Relaxed structures: Im-3m Li(110) on P6322 Ni3N(10-11)

6 cells of Li(110) on 2 of Ni3N(10-11), with [1-1-1] along [11-2-3]; the film is strained by +4.0% and −0.6% in the plane and −0.3% along its normal. The learned potential PET-MAD placed the film on the substrate, for up to three pairs of terminations. DFT then relaxed up to 6 Å on each side of the interface, with the rest of the substrate held and the rest of the film rigid, and the same atoms of each slab alone.

The interface (30 Li, 16 N and 48 Ni atoms), relaxed in r2SCAN+rVV10:
94
Lattice="-2.2852 5.7914 0 -6.8555 -5.7914 0 0 0 34.56" pbc="T T F"
Ni -6.083 -3.992 6.873
Ni -3.798 1.8 6.873
N -6.957 -2.435 6.96
N -4.671 3.356 6.96
Ni -7.55 -0.777 7.205
Ni -2.98 -0.777 7.205
N -6.873 0.892 7.351
N -2.303 0.892 7.351
Ni -3.834 -3.223 7.624
Ni -1.549 2.568 7.624
Ni -5.332 0.147 8.09
Ni -0.761 0.147 8.09
Ni -6.06 -2.282 8.579
Ni -3.775 3.51 8.579
Ni -7.574 1.023 9.108
Ni -3.003 1.023 9.108
Ni -8.401 -1.436 9.53
Ni -3.83 -1.436 9.53
N -6.854 -5.533 9.774
N -4.569 0.258 9.774
Ni -5.347 1.934 10.037
Ni -0.777 1.934 10.037
N -6.853 -2.182 10.263
N -4.568 3.609 10.263
Ni -6.1 -0.5 10.523
Ni -1.53 -0.5 10.523
Ni -5.322 -2.978 10.968
Ni -3.037 2.813 10.968
Ni -8.353 0.378 11.464
Ni -3.782 0.378 11.464
Ni -7.604 -2.048 11.958
Ni -3.034 -2.048 11.958
Ni -6.095 1.274 12.41
Ni -1.53 1.274 12.414
N -4.571 -2.837 12.66
N -2.285 2.956 12.665
Ni -5.349 -1.163 12.903
Ni -3.067 4.626 12.91
N -6.851 -5.284 13.14
N -4.555 0.506 13.138
Ni -6.098 -3.601 13.406
Ni -3.814 2.196 13.413
Ni -7.588 -0.263 13.834
Ni -3.012 -0.259 13.854
Ni -3.786 -2.7 14.323
Ni -1.501 3.077 14.335
Ni -5.304 0.645 14.819
Ni -0.732 0.647 14.835
Ni -6.116 -1.853 15.275
Ni -3.824 3.948 15.301
N -6.841 -0.155 15.54
N -2.264 -0.149 15.578
Ni -5.346 -4.295 15.85
Ni -3.056 1.506 15.842
N -4.564 -2.619 16.051
N -2.277 3.171 16.07
Ni -8.366 -0.941 16.212
Ni -3.803 -0.939 16.234
Ni -5.307 2.385 16.633
Ni -7.612 -3.415 16.695
Ni -6.017 -0.074 17.166
Ni -1.453 -0.091 17.211
Ni -5.462 -2.476 17.615
Ni -3.091 3.356 17.67
Li -6.166 -4.941 18.098
Li -3.796 0.923 18.075
Li -2.954 -1.65 18.45
Li -7.605 -1.623 18.474
Li -6.233 1.792 18.91
Li -1.62 1.786 19.262
Li -5.214 -0.86 19.486
Li -2.871 4.824 19.982
Li -6.036 -3.058 20.627
Li -4.266 2.44 20.671
Li -3.128 -0.336 21.017
Li -7.122 0.072 20.983
Li -6.422 -4.561 23.128
Li -7.565 -1.665 23.128
Li -4.518 -1.665 23.128
Li -5.661 1.231 23.128
Li -2.614 1.231 23.128
Li -3.756 4.126 23.128
Li -5.465 -3.111 25.542
Li -6.607 -0.215 25.542
Li -3.561 -0.215 25.542
Li -0.514 -0.215 25.542
Li -4.703 2.681 25.542
Li -1.656 2.681 25.542
Li -6.431 -4.546 27.902
Li -7.573 -1.65 27.902
Li -4.526 -1.65 27.902
Li -5.669 1.245 27.902
Li -2.622 1.245 27.902
Li -3.765 4.141 27.902

The slab of P6322 Ni3N(10-11) alone (16 N and 48 Ni atoms), relaxed in r2SCAN+rVV10:
64
Lattice="-2.2852 5.7914 0 -6.8555 -5.7914 0 0 0 24" pbc="T T F"
Ni -6.083 -3.992 6.683
Ni -3.798 1.8 6.683
N -6.957 -2.435 6.77
N -4.671 3.356 6.77
Ni -7.55 -0.777 7.015
Ni -2.98 -0.777 7.015
N -6.873 0.892 7.161
N -2.303 0.892 7.161
Ni -3.834 -3.223 7.435
Ni -1.549 2.568 7.435
Ni -5.332 0.147 7.9
Ni -0.761 0.147 7.9
Ni -6.06 -2.282 8.389
Ni -3.775 3.51 8.389
Ni -7.574 1.023 8.918
Ni -3.003 1.023 8.918
Ni -8.401 -1.436 9.341
Ni -3.83 -1.436 9.341
N -6.854 -5.533 9.585
N -4.569 0.258 9.585
Ni -5.347 1.934 9.847
Ni -0.777 1.934 9.847
N -6.853 -2.182 10.074
N -4.568 3.609 10.074
Ni -6.1 -0.5 10.333
Ni -1.53 -0.5 10.333
Ni -5.322 -2.978 10.779
Ni -3.037 2.813 10.779
Ni -8.353 0.378 11.275
Ni -3.782 0.378 11.275
Ni -7.604 -2.048 11.768
Ni -3.034 -2.048 11.768
Ni -6.104 1.275 12.222
Ni -1.534 1.274 12.222
N -4.57 -2.838 12.485
N -2.285 2.953 12.485
Ni -5.353 -1.164 12.708
Ni -3.068 4.627 12.708
N -6.848 -5.288 12.944
N -4.563 0.503 12.944
Ni -6.111 -3.594 13.213
Ni -3.825 2.198 13.213
Ni -7.599 -0.261 13.672
Ni -3.029 -0.261 13.672
Ni -3.811 -2.708 14.159
Ni -1.526 3.083 14.159
Ni -5.312 0.655 14.616
Ni -0.741 0.655 14.616
Ni -6.116 -1.837 15.048
Ni -3.831 3.955 15.048
N -2.288 -0.15 15.405
N -6.859 -0.15 15.405
Ni -5.391 -4.297 15.676
Ni -3.105 1.494 15.677
N -4.59 -2.626 15.966
N -2.304 3.165 15.966
Ni -8.355 -0.968 16.095
Ni -3.785 -0.968 16.095
Ni -7.634 -3.44 16.457
Ni -5.349 2.352 16.457
Ni -5.901 0.004 16.887
Ni -1.33 0.004 16.887
Ni -5.636 -2.388 17.355
Ni -3.351 3.404 17.355

The strained slab of Im-3m Li(110) alone (30 Li atoms), relaxed in r2SCAN+rVV10:
30
Lattice="-2.2852 5.7914 0 -6.8555 -5.7914 0 0 0 23.04" pbc="T T F"
Li -6.977 -4.199 6.749
Li -8.119 -1.302 6.737
Li -2.017 -1.36 6.761
Li -5.071 -1.308 6.752
Li -3.154 1.532 6.776
Li -6.196 1.589 6.75
Li -5.744 -2.926 9.112
Li -3.849 -0.073 9.131
Li -6.897 -0.028 9.102
Li -0.81 -0.02 9.103
Li -4.972 2.82 9.113
Li -1.933 2.885 9.103
Li -6.362 -4.583 11.529
Li -7.504 -1.688 11.529
Li -4.457 -1.688 11.529
Li -5.6 1.208 11.529
Li -2.553 1.208 11.529
Li -3.696 4.104 11.529
Li -5.404 -3.133 13.943
Li -6.547 -0.237 13.943
Li -3.5 -0.237 13.943
Li -0.453 -0.237 13.943
Li -4.642 2.658 13.943
Li -1.595 2.658 13.943
Li -6.37 -4.569 16.303
Li -7.512 -1.673 16.303
Li -4.465 -1.673 16.303
Li -5.608 1.223 16.303
Li -2.561 1.223 16.303
Li -3.704 4.118 16.303

The interface (30 Li, 16 N and 48 Ni atoms), relaxed in r2SCAN+rVV10:
94
Lattice="-2.2852 5.7914 0 -6.8555 -5.7914 0 0 0 34.56" pbc="T T F"
Ni -5.257 1.504 6.846
Ni -0.687 1.504 6.846
Ni -6.062 -0.977 7.13
Ni -1.492 -0.977 7.13
N -6.815 0.685 7.153
N -2.244 0.685 7.153
Ni -5.292 -3.469 7.447
Ni -3.007 2.323 7.447
N -4.564 -1.805 7.679
N -2.279 3.987 7.679
Ni -8.328 -0.129 7.796
Ni -3.758 -0.129 7.796
Ni -7.593 -2.505 8.41
Ni -3.023 -2.505 8.41
Ni -6.075 0.771 8.95
Ni -1.505 0.771 8.95
Ni -5.275 -1.674 9.417
Ni -2.99 4.117 9.417
Ni -6.12 -4.141 9.834
Ni -3.835 1.65 9.834
N -6.838 -2.442 10.109
N -4.553 3.349 10.109
Ni -7.644 -0.775 10.339
Ni -3.074 -0.775 10.339
N -6.871 0.901 10.592
N -2.3 0.901 10.592
Ni -3.809 -3.209 10.84
Ni -1.524 2.582 10.84
Ni -5.328 0.109 11.303
Ni -0.757 0.109 11.303
Ni -6.068 -2.324 11.787
Ni -3.783 3.468 11.787
Ni -7.62 1.041 12.284
Ni -3.05 1.043 12.281
Ni -8.387 -1.426 12.733
Ni -3.814 -1.427 12.731
N -6.867 -5.535 12.988
N -4.584 0.255 12.981
Ni -5.365 1.925 13.247
Ni -0.792 1.926 13.245
N -6.852 -2.193 13.465
N -4.564 3.594 13.466
Ni -6.101 -0.509 13.744
Ni -1.532 -0.511 13.74
Ni -5.308 -2.964 14.175
Ni -3.02 2.826 14.183
Ni -3.78 0.395 14.641
Ni -8.352 0.389 14.658
Ni -7.615 -2.062 15.147
Ni -3.047 -2.067 15.146
Ni -6.128 1.247 15.725
Ni -1.546 1.253 15.704
N -4.591 -2.834 15.901
N -2.289 2.955 15.916
Ni -5.412 -1.161 16.177
Ni -3.119 4.628 16.15
N -6.844 -5.32 16.34
N -4.551 0.475 16.313
Ni -6.113 -3.653 16.557
Ni -3.803 2.13 16.572
Ni -7.681 -0.359 17.013
Ni -3.089 -0.354 16.956
Ni -3.77 -2.688 17.505
Ni -1.491 3.124 17.532
Li -5.357 0.724 18.06
Li -0.955 0.675 18.073
Li -3.84 3.85 18.347
Li -6.136 -1.935 18.41
Li -5.313 -4.358 18.862
Li -3.783 -0.968 19.297
Li -3.008 1.769 19.486
Li -8.351 -1.105 19.691
Li -5.782 2.518 20.55
Li -7.22 -3.494 20.673
Li -1.683 -0.63 20.94
Li -5.846 -0.37 20.929
Li -6.157 -1.952 23.079
Li -3.11 -1.952 23.079
Li -7.299 0.944 23.079
Li -4.252 0.944 23.079
Li -1.205 0.944 23.079
Li -2.348 3.839 23.079
Li -7.103 -3.398 25.494
Li -4.057 -3.397 25.494
Li -8.246 -0.502 25.494
Li -5.199 -0.502 25.494
Li -2.152 -0.502 25.494
Li -3.295 2.394 25.494
Li -6.165 -1.937 27.854
Li -3.118 -1.937 27.854
Li -7.307 0.958 27.854
Li -4.261 0.958 27.854
Li -1.214 0.958 27.854
Li -2.356 3.854 27.854

The slab of P6322 Ni3N(10-11) alone (16 N and 48 Ni atoms), relaxed in r2SCAN+rVV10:
64
Lattice="-2.2852 5.7914 0 -6.8555 -5.7914 0 0 0 24" pbc="T T F"
Ni -5.257 1.504 6.737
Ni -0.687 1.504 6.737
Ni -6.062 -0.977 7.021
Ni -1.492 -0.977 7.021
N -6.815 0.685 7.043
N -2.244 0.685 7.043
Ni -5.292 -3.469 7.338
Ni -3.007 2.323 7.338
N -4.564 -1.805 7.57
N -2.279 3.987 7.57
Ni -8.328 -0.129 7.686
Ni -3.758 -0.129 7.686
Ni -7.593 -2.505 8.301
Ni -3.023 -2.505 8.301
Ni -6.075 0.771 8.841
Ni -1.505 0.771 8.841
Ni -5.275 -1.674 9.308
Ni -2.99 4.117 9.308
Ni -6.12 -4.141 9.725
Ni -3.835 1.65 9.725
N -6.838 -2.442 10
N -4.553 3.349 10
Ni -7.644 -0.775 10.23
Ni -3.074 -0.775 10.23
N -6.871 0.901 10.483
N -2.3 0.901 10.483
Ni -3.809 -3.209 10.731
Ni -1.524 2.582 10.731
Ni -5.328 0.109 11.194
Ni -0.757 0.109 11.194
Ni -6.068 -2.324 11.678
Ni -3.783 3.468 11.678
Ni -7.625 1.042 12.17
Ni -3.054 1.042 12.17
Ni -8.387 -1.429 12.617
Ni -3.816 -1.429 12.617
N -6.873 -5.54 12.883
N -4.588 0.252 12.883
Ni -5.374 1.922 13.141
Ni -0.804 1.922 13.141
N -6.841 -2.206 13.352
N -4.556 3.585 13.352
Ni -6.109 -0.509 13.637
Ni -1.539 -0.509 13.637
Ni -5.302 -2.968 14.089
Ni -3.017 2.824 14.089
Ni -8.38 0.392 14.543
Ni -3.81 0.392 14.543
Ni -7.621 -2.066 14.996
Ni -3.05 -2.066 14.996
Ni -6.12 1.231 15.638
Ni -1.55 1.231 15.638
N -4.599 -2.852 15.888
N -2.314 2.939 15.888
Ni -5.422 -1.178 16.094
Ni -3.137 4.613 16.094
N -6.87 -5.34 16.266
N -4.585 0.451 16.266
Ni -6.136 -3.685 16.422
Ni -3.851 2.107 16.422
Ni -7.659 -0.345 16.753
Ni -3.088 -0.345 16.753
Ni -8.104 -2.598 17.269
Ni -3.534 -2.598 17.269

The interface (30 Li, 16 N and 48 Ni atoms), relaxed in r2SCAN+rVV10:
94
Lattice="-2.2852 5.7914 0 -6.8555 -5.7914 0 0 0 34.56" pbc="T T F"
Ni -5.838 -2.424 6.539
Ni -3.553 3.367 6.539
Ni -7.629 1.12 7.07
Ni -3.059 1.121 7.07
Ni -8.407 -1.361 7.368
Ni -3.837 -1.361 7.368
N -6.863 -5.488 7.51
N -4.578 0.304 7.51
Ni -5.397 1.942 7.713
Ni -0.826 1.942 7.713
N -6.88 -2.175 7.953
N -4.595 3.616 7.953
Ni -6.116 -0.462 8.174
Ni -1.546 -0.462 8.174
Ni -5.313 -2.937 8.802
Ni -3.028 2.854 8.802
Ni -8.391 0.377 9.255
Ni -3.821 0.377 9.255
Ni -7.578 -2.056 9.729
Ni -3.008 -2.056 9.729
Ni -6.115 1.264 10.171
Ni -1.544 1.264 10.171
N -4.552 -2.826 10.454
N -2.267 2.965 10.454
Ni -5.362 -1.158 10.676
Ni -3.076 4.633 10.676
N -6.865 -5.277 10.928
N -4.58 0.515 10.928
Ni -6.1 -3.596 11.186
Ni -3.815 2.196 11.186
Ni -7.604 -0.276 11.625
Ni -3.034 -0.276 11.625
Ni -3.783 -2.705 12.123
Ni -1.497 3.086 12.123
Ni -5.327 0.654 12.617
Ni -0.766 0.653 12.61
Ni -6.091 -1.81 13.076
Ni -3.817 3.978 13.068
N -6.866 -0.128 13.319
N -2.308 -0.129 13.312
Ni -5.353 -4.247 13.573
Ni -3.082 1.54 13.591
N -4.559 -2.573 13.805
N -2.282 3.217 13.793
Ni -8.385 -0.893 14.075
Ni -3.817 -0.89 14.097
Ni -7.589 -3.351 14.494
Ni -5.305 2.445 14.526
Ni -6.064 0.012 14.981
Ni -1.484 0.005 14.956
Ni -5.314 -2.474 15.517
Ni -3.049 3.33 15.496
Ni -6.042 -4.881 16.047
Ni -3.769 0.901 16.145
N -6.863 -3.225 16.182
N -4.569 2.562 16.219
Ni -7.62 -1.557 16.476
Ni -3.029 -1.564 16.543
N -6.796 0.089 16.711
N -2.198 0.088 16.669
Ni -1.471 1.743 16.848
Ni -6.045 1.751 16.9
Ni -5.277 -0.735 17.213
Ni -2.963 5.098 17.191
Li -3.534 2.835 18.003
Li -6.283 -3.056 18.07
Li -7.753 0.034 18.445
Li -2.712 0.094 18.529
Li -3.922 -2.299 18.836
Li -5.244 0.739 19.109
Li -1.323 1.923 20.332
Li -2.717 4.776 20.365
Li -6.311 -1.246 20.793
Li -5.062 -4.005 20.999
Li -3.405 -0.751 21.143
Li -4.29 2.223 21.105
Li -7.132 -2.423 23.319
Li -4.085 -2.423 23.319
Li -8.274 0.473 23.319
Li -5.228 0.473 23.319
Li -2.181 0.473 23.319
Li -3.323 3.369 23.319
Li -5.032 -3.868 25.733
Li -6.174 -0.973 25.733
Li -3.127 -0.973 25.733
Li -4.27 1.923 25.733
Li -1.223 1.923 25.733
Li -2.366 4.819 25.733
Li -7.14 -2.408 28.093
Li -4.093 -2.408 28.093
Li -8.283 0.487 28.093
Li -5.236 0.488 28.093
Li -2.189 0.487 28.093
Li -3.332 3.383 28.093

The slab of P6322 Ni3N(10-11) alone (16 N and 48 Ni atoms), relaxed in r2SCAN+rVV10:
64
Lattice="-2.2852 5.7914 0 -6.8555 -5.7914 0 0 0 24" pbc="T T F"
Ni -5.838 -2.424 6.736
Ni -3.553 3.367 6.736
Ni -7.629 1.12 7.266
Ni -3.059 1.121 7.266
Ni -8.407 -1.361 7.565
Ni -3.837 -1.361 7.565
N -6.863 -5.488 7.706
N -4.578 0.304 7.706
Ni -5.397 1.942 7.91
Ni -0.826 1.942 7.91
N -6.88 -2.175 8.149
N -4.595 3.616 8.149
Ni -6.116 -0.462 8.37
Ni -1.546 -0.462 8.37
Ni -5.313 -2.937 8.998
Ni -3.028 2.854 8.998
Ni -8.391 0.377 9.451
Ni -3.821 0.377 9.451
Ni -7.578 -2.056 9.926
Ni -3.008 -2.056 9.926
Ni -6.115 1.264 10.367
Ni -1.544 1.264 10.367
N -4.552 -2.826 10.65
N -2.267 2.965 10.65
Ni -5.362 -1.158 10.873
Ni -3.076 4.633 10.873
N -6.865 -5.277 11.124
N -4.58 0.515 11.124
Ni -6.1 -3.596 11.383
Ni -3.815 2.196 11.383
Ni -7.604 -0.276 11.822
Ni -3.034 -0.276 11.822
Ni -3.783 -2.705 12.32
Ni -1.497 3.086 12.32
Ni -5.337 0.656 12.804
Ni -0.767 0.656 12.804
Ni -6.094 -1.817 13.277
Ni -3.809 3.974 13.277
N -6.877 -0.136 13.52
N -2.307 -0.136 13.52
Ni -5.367 -4.255 13.782
Ni -3.082 1.537 13.782
N -4.55 -2.59 13.999
N -2.265 3.202 13.999
Ni -8.403 -0.892 14.273
Ni -3.833 -0.891 14.273
Ni -7.565 -3.353 14.703
Ni -5.28 2.439 14.703
Ni -6.067 0.011 15.154
Ni -1.497 0.011 15.154
Ni -5.317 -2.513 15.7
Ni -3.032 3.278 15.7
Ni -6.037 -4.895 16.308
Ni -3.752 0.897 16.308
N -6.841 -3.227 16.443
N -4.556 2.564 16.443
Ni -7.58 -1.553 16.628
Ni -3.009 -1.553 16.628
N -6.801 0.081 16.927
N -2.231 0.081 16.927
Ni -6.046 1.735 16.987
Ni -1.475 1.735 16.987
Ni -5.266 -0.731 17.276
Ni -2.981 5.06 17.277
